Relaxed point defects in Sc6FeCu5 (Immm)

Each is one defect in a periodic cell, named by the atoms that it adds and removes. Nearby atoms may have rearranged, and its site needn't be the most stable one. Unless it was free, the lattice is the bulk crystal's, which may come from another functional.

One Sc vacancy (Cu40Fe8Sc47, net moment 1.1 μB), relaxed in r2SCAN:
95
Lattice="-9.1442 6.4289 0 0 12.8578 0 0 25.7155 -13.6979" pbc="T T T"
Sc -4.555 30.555 -13.68
Fe -2.244 32.075 -13.687
Fe -6.949 32.199 -13.678
Sc -4.563 33.7 -13.696
Sc -0.001 33.657 -13.69
Sc -4.591 36.984 -13.68
Fe -6.901 38.504 -13.687
Fe -2.197 38.628 -13.678
Sc -4.583 40.129 -13.696
Sc -0.001 30.354 -13.571
Cu -0.001 22.529 -11.46
Sc -1.999 27.416 -11.542
Cu -0.001 32.167 -11.453
Sc -7.147 33.845 -11.542
Sc -2.336 24.106 -11.446
Cu -0.001 25.602 -11.439
Cu -4.417 25.857 -11.435
Sc -6.847 27.314 -11.446
Cu -4.431 28.811 -11.42
Sc -6.81 30.535 -11.446
Sc -2.369 30.642 -11.416
Cu -4.728 32.286 -11.435
Sc -2.299 33.743 -11.446
Cu -4.714 35.24 -11.42
Sc -6.776 37.07 -11.416
Sc -0.001 17.62 -9.158
Cu -2.28 25.771 -9.236
Cu -6.866 32.2 -9.236
Cu -2.256 19.296 -9.087
Sc -4.581 20.909 -9.107
Sc -0.001 20.918 -9.112
Cu -6.815 22.479 -9.105
Cu -2.273 22.495 -9.074
Sc -4.565 24.085 -9.097
Sc -0.001 24.103 -9.12
Cu -6.89 25.725 -9.087
Sc -4.565 27.338 -9.107
Cu -6.873 28.924 -9.074
Cu -2.331 28.908 -9.105
Sc -4.581 30.514 -9.097
Sc -0.001 27.342 -9.013
Fe -0.001 16.068 -6.856
Sc -2.274 17.618 -6.855
Cu -0.001 19.259 -6.893
Fe -4.569 22.509 -6.857
Sc -6.871 24.047 -6.855
Sc -2.284 24.091 -6.861
Fe -4.576 28.937 -6.857
Sc -6.861 30.52 -6.861
Cu -0.001 12.854 -6.824
Sc -2.309 14.493 -6.843
Cu -4.524 19.279 -6.831
Sc -6.836 20.922 -6.843
Sc -2.279 20.942 -6.84
Fe -0.001 22.516 -6.846
Cu -4.622 25.708 -6.831
Sc -6.867 27.371 -6.84
Sc -0.001 11.222 -4.574
Sc -4.568 14.483 -4.577
Sc -0.001 14.49 -4.621
Cu -6.874 16.065 -4.623
Cu -2.297 16.054 -4.58
Sc -4.582 17.645 -4.606
Sc -0.001 17.648 -4.577
Cu -2.307 19.285 -4.595
Sc -4.577 20.912 -4.577
Sc -0.001 20.891 -4.576
Cu -6.848 22.483 -4.58
Cu -2.272 22.493 -4.623
Sc -4.564 24.074 -4.606
Cu -6.838 25.714 -4.595
Cu -2.274 12.865 -4.524
Cu -6.871 19.294 -4.524
Sc -2.325 11.238 -2.253
Sc -6.835 11.292 -2.255
Cu -0.001 12.797 -2.261
Cu -4.536 12.892 -2.254
Cu -0.001 16.134 -2.252
Sc -6.821 17.667 -2.253
Sc -2.311 17.721 -2.255
Cu -4.61 19.321 -2.254
Sc -2.27 8.001 -2.247
Cu -4.646 9.589 -2.237
Cu -0.001 9.674 -2.228
Sc -6.875 14.43 -2.247
Sc -2.18 14.453 -2.206
Cu -4.5 16.018 -2.237
Sc -6.966 20.882 -2.206
Cu -0.001 6.299 -2.129
Cu -0.001 1.556 -0.137
Cu -2.364 3.227 -0.042
Cu -2.238 9.634 -0.013
Cu -6.782 9.656 -0.042
Sc -0.001 11.328 -0.002
Cu -6.907 16.063 -0.013

One Fe vacancy (Cu40Fe7Sc48, net moment 0.8 μB), relaxed in r2SCAN:
95
Lattice="-9.1442 6.4289 0 0 12.8578 0 0 25.7155 -13.6979" pbc="T T T"
Sc -2.29 24.127 -11.45
Cu -4.572 25.716 -11.455
Sc -6.854 27.304 -11.45
Sc -2.281 27.294 -11.453
Sc -6.854 30.556 -11.45
Sc -2.281 30.566 -11.453
Cu -4.572 32.144 -11.455
Sc -6.863 33.723 -11.453
Sc -2.29 33.732 -11.45
Sc -6.863 36.995 -11.453
Cu 0 22.501 -11.421
Cu 0 25.73 -11.419
Cu -4.528 28.93 -11.376
Cu 0 28.93 -11.388
Cu 0 32.13 -11.419
Cu -4.616 35.359 -11.376
Cu -6.794 22.501 -9.176
Cu -2.35 28.93 -9.176
Sc 0 17.666 -9.103
Cu -2.264 19.268 -9.119
Sc -4.566 20.908 -9.092
Sc 0 20.92 -9.093
Cu -2.28 22.501 -9.106
Sc -4.566 24.094 -9.092
Sc 0 24.082 -9.093
Cu -6.881 25.697 -9.119
Cu -2.264 25.734 -9.119
Sc -4.579 27.337 -9.092
Sc 0 27.337 -9.103
Cu -6.865 28.93 -9.106
Sc -4.579 30.523 -9.092
Cu -6.881 32.163 -9.119
Sc -2.297 14.504 -6.849
Fe -4.523 16.072 -6.849
Sc -2.297 17.64 -6.849
Cu -4.572 19.287 -6.849
Cu 0 19.374 -6.849
Sc -6.847 20.933 -6.849
Sc -2.28 20.935 -6.849
Fe -4.622 22.501 -6.849
Fe 0 22.501 -6.849
Sc -6.847 24.069 -6.849
Sc -2.28 24.067 -6.849
Cu 0 25.628 -6.849
Cu -4.572 25.716 -6.849
Sc -6.865 27.364 -6.849
Sc -6.865 30.496 -6.849
Sc 0 11.224 -4.605
Cu -2.264 12.876 -4.579
Sc -4.579 14.479 -4.605
Sc 0 14.479 -4.595
Cu -6.865 16.072 -4.592
Sc -4.579 17.665 -4.605
Sc 0 17.666 -4.595
Cu -6.881 19.305 -4.579
Cu -2.264 19.268 -4.579
Sc -4.566 20.908 -4.605
Sc 0 20.92 -4.605
Cu -2.28 22.501 -4.592
Sc -4.566 24.094 -4.605
Cu -6.881 25.697 -4.579
Cu -2.35 16.072 -4.522
Cu -6.794 22.501 -4.522
Cu 0 6.415 -2.279
Cu -4.616 9.643 -2.322
Cu 0 9.643 -2.277
Cu 0 12.872 -2.279
Cu -4.528 16.072 -2.322
Cu 0 16.072 -2.31
Sc -2.29 8.017 -2.248
Sc -6.863 11.279 -2.245
Sc -2.29 11.27 -2.248
Cu -4.572 12.858 -2.242
Sc -6.854 14.446 -2.248
Sc -2.281 14.436 -2.245
Sc -6.854 17.699 -2.248
Sc -2.281 17.708 -2.245
Cu -4.572 19.287 -2.242
Sc -6.863 20.865 -2.245
Sc 0 1.567 0
Cu -2.296 3.214 0
Sc -4.574 4.858 0
Sc 0 4.862 0
Fe -6.856 6.42 0
Fe -2.288 6.438 0
Sc -4.57 8 0
Sc 0 7.988 0
Cu -6.849 9.643 0
Cu -2.262 9.643 0
Sc -4.57 11.287 0
Sc 0 11.299 0
Fe -2.288 12.849 0
Fe -6.856 12.867 0
Sc -4.574 14.429 0
Cu -6.882 16.072 0

One Cu vacancy (Cu39Fe8Sc48, net moment 0.3 μB), relaxed in r2SCAN:
95
Lattice="-9.1442 6.4289 0 0 12.8578 0 0 25.7155 -13.6979" pbc="T T T"
Sc -0.002 30.578 -13.696
Fe -6.858 32.144 -13.666
Fe -2.293 32.144 -13.686
Sc -0.002 33.711 -13.696
Cu -6.858 35.339 -13.665
Sc -4.57 37.007 -13.696
Fe -6.858 38.573 -13.694
Fe -2.279 38.573 -13.686
Sc -4.57 40.14 -13.696
Cu -6.858 41.808 -13.665
Cu -0.039 25.716 -11.483
Cu -4.533 32.144 -11.483
Sc -2.285 24.128 -11.448
Cu -4.573 25.716 -11.45
Sc -6.858 27.303 -11.448
Sc -2.285 27.303 -11.448
Cu -9.13 28.941 -11.414
Cu -4.587 28.941 -11.414
Sc -6.858 30.577 -11.428
Sc -2.287 30.557 -11.448
Cu 0.001 32.144 -11.45
Sc -6.858 33.712 -11.428
Sc -2.287 33.732 -11.448
Cu -9.13 35.348 -11.414
Cu -4.587 35.348 -11.414
Sc -6.858 36.986 -11.448
Sc -0.006 17.656 -9.098
Cu -2.313 19.287 -9.126
Sc -4.589 20.906 -9.096
Sc -0.006 20.917 -9.098
Cu -2.286 22.501 -9.106
Cu -6.858 22.573 -9.098
Sc -4.566 24.085 -9.098
Cu -6.858 25.716 -9.123
Cu -2.259 25.716 -9.126
Sc -4.566 27.346 -9.098
Cu -6.858 28.858 -9.098
Cu -2.286 28.93 -9.106
Sc -9.127 30.525 -9.096
Sc -4.589 30.525 -9.096
Sc -9.127 33.764 -9.096
Sc -2.287 14.511 -6.855
Sc -2.285 17.633 -6.855
Sc -6.858 20.917 -6.871
Sc -2.285 20.94 -6.855
Fe -9.125 22.477 -6.865
Fe -4.591 22.477 -6.865
Sc -2.287 24.062 -6.855
Fe -9.125 28.954 -6.865
Fe -4.591 28.954 -6.865
Sc -6.858 30.514 -6.871
Cu -0.062 12.858 -6.813
Cu -4.51 19.287 -6.813
Cu -0.001 19.287 -6.846
Sc -6.858 24.066 -6.841
Cu -4.571 25.716 -6.846
Sc -6.858 27.365 -6.841
Cu -2.264 12.858 -4.604
Sc -4.57 14.484 -4.601
Cu -6.858 16.089 -4.617
Cu -2.286 16.072 -4.588
Sc -9.137 17.654 -4.603
Sc -4.579 17.654 -4.603
Sc -0.002 17.66 -4.601
Cu -6.858 19.287 -4.565
Cu -2.308 19.287 -4.604
Sc -9.137 20.919 -4.603
Sc -4.579 20.919 -4.603
Sc -0.002 20.913 -4.601
Cu -6.858 22.484 -4.617
Cu -2.286 22.501 -4.588
Sc -4.57 24.089 -4.601
Cu -6.858 25.716 -4.55
Sc -2.285 8.009 -2.25
Cu -4.564 9.647 -2.284
Cu -0.008 9.639 -2.284
Sc -2.288 11.278 -2.25
Sc -2.288 14.437 -2.25
Cu -4.564 16.068 -2.284
Cu -0.008 16.076 -2.284
Sc -2.285 17.707 -2.25
Cu -9.142 19.287 -2.254
Cu -4.574 19.287 -2.254
Sc -6.858 11.267 -2.241
Cu -9.135 12.858 -2.246
Cu -4.582 12.858 -2.246
Sc -6.858 14.448 -2.241
Sc -6.858 17.7 -2.242
Sc -6.858 20.873 -2.242
Cu -2.286 3.214 -0.009
Sc -4.575 4.86 -0.002
Sc -9.141 7.998 -0.002
Sc -4.575 7.998 -0.002
Cu -2.286 9.643 -0.009
Sc -9.141 17.718 -0.002
